Relaxed structures: Fm-3m SrO(100) on F-43m AlP(100)

9 cells of SrO(100) on 8 of AlP(100), with [01-1] along [001]; the film is strained by +0.0% and +0.0% in the plane and +0.2% along its normal. The learned potential PET-MAD placed the film on the substrate, for up to three pairs of terminations. DFT then relaxed up to 6 Å on each side of the interface, with the rest of the substrate held and the rest of the film rigid, and the same atoms of each slab alone.

The interface (56 Al, 63 O, 56 P and 63 Sr atoms), relaxed in r2SCAN+rVV10:
238
Lattice="7.7267 7.7267 0 -7.7267 7.7267 0 0 0 48" pbc="T T F"
P -1.929 3.616 6.55
P -5.792 7.479 6.55
P 1.934 7.479 6.55
P -1.929 11.343 6.55
Al 1.935 1.935 6.578
P 1.932 4.116 6.55
Al -1.928 5.798 6.578
Al 5.799 5.798 6.578
P -1.931 7.98 6.55
P 5.796 7.98 6.55
Al 1.935 9.661 6.578
P 1.932 11.843 6.55
Al 0.001 0 7.958
Al -3.862 3.863 7.958
Al 0 3.86 7.96
Al 3.865 3.863 7.958
Al -3.864 7.724 7.96
Al 0.001 7.727 7.958
Al 3.863 7.724 7.96
Al 0 11.587 7.96
P -0.017 5.794 9.348
P -3.88 9.657 9.348
P 3.847 9.657 9.348
P -0.017 13.521 9.348
P 0.017 1.929 9.351
P -3.846 5.792 9.351
P 3.881 5.792 9.351
P 0.017 9.656 9.351
Al -1.932 1.931 10.7
Al -5.795 5.794 10.7
Al -1.929 5.796 10.725
Al 1.932 5.794 10.7
Al -5.792 9.659 10.725
Al -1.932 9.657 10.7
Al 1.934 9.659 10.725
Al -1.929 13.522 10.725
P -1.932 3.863 12.077
P 1.932 3.863 12.077
P -5.795 7.727 12.077
P -1.932 7.727 12.077
P 1.932 7.727 12.077
P 5.795 7.727 12.077
P -1.932 11.59 12.077
P 1.932 11.59 12.077
Al 0 0 13.443
Al -3.863 3.863 13.443
Al 0 3.863 13.443
Al 3.863 3.863 13.443
Al -3.863 7.727 13.443
Al 0 7.727 13.443
Al 3.863 7.727 13.443
Al 0 11.59 13.443
P 0 1.932 14.809
P -3.863 5.795 14.809
P 0 5.795 14.809
P 3.863 5.795 14.809
P -3.863 9.658 14.809
P 0 9.658 14.809
P 3.863 9.658 14.809
P 0 13.522 14.809
Al -1.932 1.932 16.175
Al 1.932 1.932 16.175
Al -5.795 5.795 16.175
Al -1.932 5.795 16.175
Al 1.932 5.795 16.175
Al 5.795 5.795 16.175
Al -1.932 9.658 16.175
Al 1.932 9.658 16.175
P -1.932 3.863 17.541
P 1.932 3.863 17.541
P -5.795 7.727 17.541
P -1.932 7.727 17.541
P 1.932 7.727 17.541
P 5.795 7.727 17.541
P -1.932 11.59 17.541
P 1.932 11.59 17.541
Al 0 -0.001 18.867
Al -3.864 3.863 18.906
Al 0 3.944 18.906
Al 3.864 3.863 18.906
Al -3.851 7.725 18.912
Al 3.851 7.724 18.912
Al 0 11.505 18.907
Al 0 7.726 18.966
P 0 1.974 20.149
P 0 13.476 20.148
P -3.809 5.789 20.277
P 3.809 5.788 20.277
P -3.808 9.662 20.274
P 3.809 9.661 20.273
P 0 5.822 20.399
P 0.001 9.628 20.402
Al -1.923 1.967 21.509
Al 1.923 1.968 21.509
Al -1.92 13.485 21.511
Al 1.92 13.485 21.511
Al -1.955 5.776 21.783
Al 1.955 5.777 21.783
Al -1.958 9.667 21.781
Al 1.96 9.667 21.781
P -6.207 7.729 22.769
P 6.208 7.728 22.77
P -2.044 3.736 23.074
P 2.045 3.736 23.073
P -2.049 11.708 23.069
P 2.049 11.708 23.069
P -2.052 7.722 23.226
P 2.053 7.722 23.226
Al 0 2.944 23.759
Al 0 12.47 23.764
Al -4.298 7.71 23.884
Al 4.298 7.71 23.884
O 0.001 2.477 25.481
O 0.001 12.935 25.485
Sr 0.002 15.433 25.529
O -4.786 7.699 25.605
O 4.786 7.699 25.605
Sr 0.001 5.367 25.748
Sr 0 10.025 25.735
Sr -5.014 10.407 25.902
Sr 5.016 10.406 25.903
Sr -2.709 12.726 25.908
Sr 2.711 12.725 25.907
O -2.547 5.128 26.265
O 2.548 5.128 26.265
Sr -2.396 7.699 26.253
Sr 2.396 7.699 26.253
O -2.546 10.274 26.261
O 2.547 10.274 26.261
O 0 7.699 26.37
O 0.001 15.428 28.294
Sr 0.001 2.563 28.518
O -5.204 10.222 28.532
O 5.206 10.222 28.532
Sr 0.001 12.837 28.517
O -2.521 12.905 28.534
O 2.522 12.905 28.534
Sr -2.542 5.095 28.635
O 0.001 5.082 28.621
Sr 2.544 5.095 28.635
Sr -5.147 7.701 28.569
Sr 5.148 7.7 28.569
Sr -2.541 10.305 28.632
O 0.001 10.317 28.623
Sr 2.543 10.305 28.632
O -2.609 7.7 28.703
Sr 0.001 7.701 28.732
O 2.61 7.7 28.703
O 0.001 2.549 31.176
O -2.575 5.125 31.176
Sr 0.001 5.125 31.176
O 2.576 5.125 31.176
O -5.15 7.7 31.176
Sr -2.575 7.7 31.176
O 0.001 7.7 31.176
Sr 2.576 7.7 31.176
O 5.152 7.7 31.176
Sr -5.15 10.276 31.176
O -2.575 10.276 31.176
Sr 0.001 10.276 31.176
O 2.576 10.276 31.176
Sr 5.152 10.276 31.176
Sr -2.575 12.851 31.176
O 0.001 12.851 31.176
Sr 2.576 12.851 31.176
Sr 0.001 15.427 31.176
Sr 0.001 2.549 33.756
Sr -2.575 5.125 33.756
O 0.001 5.125 33.756
Sr 2.576 5.125 33.756
Sr -5.15 7.7 33.756
O -2.575 7.7 33.756
Sr 0.001 7.7 33.756
O 2.576 7.7 33.756
Sr 5.152 7.7 33.756
O -5.15 10.276 33.756
Sr -2.575 10.276 33.756
O 0.001 10.276 33.756
Sr 2.576 10.276 33.756
O 5.152 10.276 33.756
O -2.575 12.851 33.756
Sr 0.001 12.851 33.756
O 2.576 12.851 33.756
O 0.001 15.427 33.756
O 0.001 2.549 36.336
O -2.575 5.125 36.336
Sr 0.001 5.125 36.336
O 2.576 5.125 36.336
O -5.15 7.7 36.336
Sr -2.575 7.7 36.336
O 0.001 7.7 36.336
Sr 2.576 7.7 36.336
O 5.152 7.7 36.336
Sr -5.15 10.276 36.336
O -2.575 10.276 36.336
Sr 0.001 10.276 36.336
O 2.576 10.276 36.336
Sr 5.152 10.276 36.336
Sr -2.575 12.851 36.336
O 0.001 12.851 36.336
Sr 2.576 12.851 36.336
Sr 0.001 15.427 36.336
Sr 0.001 2.55 38.916
Sr -2.574 5.125 38.916
O -0.002 5.123 38.915
Sr 2.577 5.125 38.916
Sr -5.15 7.701 38.916
O -2.577 7.698 38.915
Sr 0.001 7.701 38.916
O 2.574 7.698 38.915
Sr 5.152 7.701 38.916
O -5.153 10.274 38.915
Sr -2.574 10.276 38.916
O -0.002 10.274 38.915
Sr 2.577 10.276 38.916
O 5.149 10.274 38.915
O -2.577 12.849 38.915
O 2.574 12.849 38.915
Sr 0.001 12.852 38.916
O -0.002 15.425 38.915
O -0.001 2.541 41.395
O -2.576 5.117 41.395
O 2.575 5.117 41.395
O -5.152 7.692 41.395
O -0.001 7.692 41.395
O 5.15 7.692 41.395
O -2.576 10.268 41.395
O 2.575 10.268 41.395
O -0.001 12.843 41.395
Sr -0.001 5.122 41.465
Sr -2.576 7.698 41.465
Sr 2.575 7.698 41.465
Sr -5.152 10.273 41.465
Sr -0.001 10.273 41.465
Sr 5.151 10.273 41.465
Sr -2.576 12.849 41.465
Sr 2.575 12.849 41.465
Sr -0.001 15.424 41.465

The strained slab of Fm-3m SrO(100) alone (63 O and 63 Sr atoms), relaxed in r2SCAN+rVV10:
126
Lattice="7.7267 7.7267 0 -7.7267 7.7267 0 0 0 28.8" pbc="T T F"
Sr 0.003 5.118 6.707
Sr -2.573 7.694 6.707
Sr 2.578 7.694 6.707
Sr -5.149 10.269 6.707
Sr 0.003 10.269 6.707
Sr 5.154 10.269 6.707
Sr -2.573 12.845 6.707
Sr 2.578 12.845 6.707
Sr 0.003 15.42 6.707
O 0.003 2.541 6.765
O -2.573 5.116 6.765
O 2.578 5.116 6.765
O -5.148 7.692 6.765
O 0.003 7.692 6.765
O 5.154 7.692 6.765
O -2.573 10.268 6.765
O 2.578 10.268 6.765
O 0.003 12.843 6.765
O 0.003 5.118 9.226
O -2.573 7.694 9.226
O 2.578 7.694 9.226
O -5.148 10.27 9.226
O 0.003 10.27 9.226
O 5.154 10.27 9.226
O -2.573 12.845 9.226
O 2.578 12.845 9.226
O 0.003 15.421 9.226
Sr 0.003 2.543 9.251
Sr -2.573 5.119 9.251
Sr 2.578 5.119 9.251
Sr -5.148 7.694 9.251
Sr 0.003 7.694 9.251
Sr 5.154 7.694 9.251
Sr -2.573 10.27 9.251
Sr 2.578 10.27 9.251
Sr 0.003 12.846 9.251
O 0.004 2.544 11.82
O -2.572 5.12 11.82
Sr 0.004 5.12 11.82
O 2.579 5.12 11.82
O -5.148 7.695 11.82
Sr -2.572 7.695 11.82
O 0.003 7.695 11.82
Sr 2.579 7.695 11.82
O 5.155 7.695 11.82
Sr -5.148 10.271 11.82
O -2.572 10.271 11.82
Sr 0.003 10.271 11.82
O 2.579 10.271 11.82
Sr 5.155 10.271 11.82
Sr -2.572 12.846 11.82
O 0.004 12.846 11.82
Sr 2.579 12.846 11.82
Sr 0.004 15.422 11.82
Sr 0.004 2.544 14.4
Sr -2.572 5.12 14.4
O 0.004 5.12 14.4
Sr 2.579 5.12 14.4
Sr -5.148 7.695 14.4
O -2.572 7.695 14.4
Sr 0.003 7.695 14.4
O 2.579 7.695 14.4
Sr 5.155 7.695 14.4
O -5.148 10.271 14.4
Sr -2.572 10.271 14.4
O 0.003 10.271 14.4
Sr 2.579 10.271 14.4
O 5.155 10.271 14.4
O -2.572 12.846 14.4
Sr 0.004 12.846 14.4
O 2.579 12.846 14.4
O 0.004 15.422 14.4
O 0.004 2.544 16.98
O -2.572 5.12 16.98
Sr 0.004 5.12 16.98
O 2.579 5.12 16.98
O -5.148 7.695 16.98
Sr -2.572 7.695 16.98
O 0.003 7.695 16.98
Sr 2.579 7.695 16.98
O 5.155 7.695 16.98
Sr -5.148 10.271 16.98
O -2.572 10.271 16.98
Sr 0.003 10.271 16.98
O 2.579 10.271 16.98
Sr 5.155 10.271 16.98
Sr -2.572 12.846 16.98
O 0.004 12.846 16.98
Sr 2.579 12.846 16.98
Sr 0.004 15.422 16.98
Sr 0.004 2.545 19.56
Sr -2.571 5.12 19.56
O 0.001 5.118 19.559
Sr 2.58 5.12 19.56
Sr -5.147 7.696 19.56
O -2.574 7.694 19.559
Sr 0.004 7.696 19.56
O 2.577 7.694 19.559
Sr 5.155 7.696 19.56
O -5.15 10.269 19.559
Sr -2.571 10.271 19.56
O 0.001 10.269 19.559
Sr 2.58 10.271 19.56
O 5.152 10.269 19.559
O -2.574 12.845 19.559
Sr 0.004 12.847 19.56
O 2.577 12.845 19.559
O 0.001 15.42 19.559
O 0.002 2.536 22.04
O -2.574 5.112 22.04
O 2.578 5.112 22.04
O -5.149 7.687 22.04
O 0.002 7.687 22.04
O 5.153 7.687 22.04
O -2.574 10.263 22.04
O 2.577 10.263 22.04
O 0.002 12.839 22.04
Sr 0.002 5.117 22.109
Sr -2.573 7.693 22.109
Sr 2.578 7.693 22.109
Sr -5.149 10.268 22.109
Sr 0.002 10.268 22.109
Sr 5.153 10.268 22.109
Sr -2.573 12.844 22.109
Sr 2.578 12.844 22.109
Sr 0.002 15.42 22.109

The interface (56 Al, 63 O, 56 P and 63 Sr atoms), relaxed in r2SCAN+rVV10:
238
Lattice="7.7267 7.7267 0 -7.7267 7.7267 0 0 0 51.2" pbc="T T F"
P -1.93 3.85 6.65
P -5.793 7.714 6.65
P 1.934 7.714 6.65
P -1.929 11.577 6.65
Al -3.37 3.862 8.341
Al -0.495 3.865 8.346
Al -7.234 7.725 8.341
Al -4.359 7.729 8.346
Al 0.493 7.725 8.341
Al 3.368 7.729 8.346
Al -3.37 11.589 8.341
Al -0.495 11.592 8.346
P 0.002 1.931 9.614
P -3.861 5.794 9.614
P -0.004 5.797 9.616
P 3.865 5.794 9.614
P -3.867 9.661 9.616
P 0.002 9.658 9.614
P 3.86 9.661 9.616
P -0.003 13.524 9.616
Al 1.932 1.963 10.997
Al -1.931 5.826 10.997
Al 1.933 5.763 10.992
Al 5.795 5.826 10.997
Al -1.93 9.626 10.992
Al 5.796 9.626 10.992
Al 1.932 9.689 10.997
Al 1.933 13.489 10.992
P -1.931 3.861 12.333
P -5.794 7.724 12.333
P 1.932 7.724 12.333
P -1.931 11.587 12.333
P 1.931 3.864 12.372
P -1.932 7.727 12.372
P 5.795 7.727 12.372
P 1.931 11.59 12.372
Al 0 0 13.714
Al -3.863 3.863 13.714
Al 0 3.863 13.714
Al 3.863 3.863 13.714
Al -3.863 7.727 13.714
Al 0 7.727 13.714
Al 3.863 7.727 13.714
Al 0 11.59 13.714
P 0 1.932 15.08
P -3.863 5.795 15.08
P 0 5.795 15.08
P 3.863 5.795 15.08
P -3.863 9.658 15.08
P 0 9.658 15.08
P 3.863 9.658 15.08
P 0 13.522 15.08
Al -1.932 1.932 16.445
Al 1.932 1.932 16.445
Al -5.795 5.795 16.445
Al -1.932 5.795 16.445
Al 1.932 5.795 16.445
Al 5.795 5.795 16.445
Al -1.932 9.658 16.445
Al 1.932 9.658 16.445
P -1.932 3.863 17.811
P 1.932 3.863 17.811
P -5.795 7.727 17.811
P -1.932 7.727 17.811
P 1.932 7.727 17.811
P 5.795 7.727 17.811
P -1.932 11.59 17.811
P 1.932 11.59 17.811
Al 0 0 19.177
Al -3.863 3.863 19.177
Al 0 3.863 19.177
Al 3.863 3.863 19.177
Al -3.863 7.727 19.177
Al 0 7.727 19.177
Al 3.863 7.727 19.177
Al 0 11.59 19.177
P -3.862 9.665 20.545
P 3.87 9.656 20.537
P -0.029 13.524 20.515
P -0.001 1.955 20.565
P -3.828 5.8 20.55
P 0.018 5.795 20.556
P 3.828 5.793 20.559
P -0.018 9.643 20.564
Al -5.814 5.816 21.828
Al -1.951 1.959 21.93
Al 1.952 2.014 21.927
Al -1.888 5.804 21.936
Al 5.773 5.801 21.903
Al 1.947 9.6 21.897
Al -1.963 9.658 21.946
Al 1.919 5.786 21.988
P -5.809 7.758 23.194
P 1.934 11.588 23.155
P 5.769 7.729 23.252
P -1.976 11.617 23.284
P -1.936 3.887 23.358
P 1.957 3.892 23.422
P -1.942 7.722 23.364
P 1.955 7.709 23.365
Al 0.004 11.247 24.422
Al -0.02 0.399 24.462
Al 0.008 3.216 24.542
Al -3.95 4.354 24.496
Al -3.956 7.236 24.507
Al 0.032 8.351 24.516
Al 3.924 7.16 24.62
Al 3.924 4.552 24.664
P -4.577 5.795 26.099
P -0.135 1.721 26.239
P 0.083 9.882 26.151
P 4.72 5.914 26.465
O 4.646 5.997 28.11
Sr 2.04 6.033 28.703
Sr -5.585 8.623 28.698
Sr 4.738 8.758 28.657
Sr -2.976 11.023 28.67
Sr 2.133 11.159 28.685
Sr -0.291 13.747 28.708
Sr -0.418 3.475 28.787
Sr -2.987 6.026 28.756
Sr -0.428 8.584 28.817
O -0.452 0.826 28.922
O -3 3.441 28.889
O 2.195 3.486 28.878
O -5.606 6.036 28.913
O -0.411 6.027 28.856
O -3.012 8.602 28.884
O 2.213 8.567 28.894
O -0.451 11.251 28.929
Sr -0.421 0.88 31.332
Sr -3.014 3.459 31.331
O -0.425 3.467 31.32
Sr 2.164 3.451 31.31
Sr -5.568 6.03 31.335
O -2.993 6.032 31.333
Sr -0.427 6.029 31.349
O 2.197 6.031 31.268
O -5.575 8.609 31.312
Sr -3.016 8.602 31.338
O -0.428 8.597 31.334
Sr 2.168 8.615 31.316
O 4.734 8.557 31.27
O -2.998 11.23 31.269
Sr -0.418 11.188 31.332
O 2.154 11.184 31.313
O -0.478 13.763 31.277
Sr 4.727 6.031 31.389
O -0.423 0.881 33.899
O -2.999 3.457 33.899
Sr -0.423 3.457 33.899
O 2.152 3.457 33.899
O -5.574 6.032 33.899
Sr -2.999 6.032 33.899
O -0.423 6.032 33.899
Sr 2.152 6.032 33.899
O 4.728 6.032 33.899
Sr -5.574 8.608 33.899
O -2.999 8.608 33.899
Sr -0.423 8.608 33.899
O 2.152 8.608 33.899
Sr 4.728 8.608 33.899
Sr -2.999 11.183 33.899
O -0.423 11.183 33.899
Sr 2.152 11.183 33.899
Sr -0.423 13.759 33.899
Sr -0.423 0.881 36.479
Sr -2.999 3.457 36.479
O -0.423 3.457 36.479
Sr 2.152 3.457 36.479
Sr -5.574 6.032 36.479
O -2.999 6.032 36.479
Sr -0.423 6.032 36.479
O 2.152 6.032 36.479
Sr 4.728 6.032 36.479
O -5.574 8.608 36.479
Sr -2.999 8.608 36.479
O -0.423 8.608 36.479
Sr 2.152 8.608 36.479
O 4.728 8.608 36.479
O -2.999 11.183 36.479
Sr -0.423 11.183 36.479
O 2.152 11.183 36.479
O -0.423 13.759 36.479
O -0.423 0.881 39.059
O -2.999 3.457 39.059
Sr -0.423 3.457 39.059
O 2.152 3.457 39.059
O -5.574 6.032 39.059
Sr -2.999 6.032 39.059
O -0.423 6.032 39.059
Sr 2.152 6.032 39.059
O 4.728 6.032 39.059
Sr -5.574 8.608 39.059
O -2.999 8.608 39.059
Sr -0.423 8.608 39.059
O 2.152 8.608 39.059
Sr 4.728 8.608 39.059
Sr -2.999 11.183 39.059
O -0.423 11.183 39.059
Sr 2.152 11.183 39.059
Sr -0.423 13.759 39.059
Sr -0.422 0.882 41.639
Sr -2.998 3.457 41.639
O -0.425 3.455 41.638
Sr 2.153 3.457 41.639
Sr -5.574 6.033 41.639
O -3.001 6.03 41.638
Sr -0.422 6.033 41.639
O 2.15 6.03 41.638
Sr 4.729 6.033 41.639
O -5.577 8.606 41.638
Sr -2.998 8.608 41.639
O -0.425 8.606 41.638
Sr 2.153 8.608 41.639
O 4.726 8.606 41.638
O -3.001 11.182 41.638
Sr -0.422 11.184 41.639
O 2.15 11.181 41.638
O -0.426 13.757 41.638
O -0.425 0.873 44.118
O -3 3.449 44.118
O 2.151 3.449 44.118
O -5.576 6.024 44.118
O -0.425 6.024 44.118
O 4.726 6.024 44.118
O -3 8.6 44.118
O 2.151 8.6 44.118
O -0.425 11.176 44.118
Sr -0.424 3.454 44.188
Sr -3 6.03 44.188
Sr 2.151 6.03 44.188
Sr -5.576 8.605 44.188
Sr -0.425 8.605 44.188
Sr 4.727 8.605 44.188
Sr -3 11.181 44.188
Sr 2.151 11.181 44.188
Sr -0.424 13.757 44.188
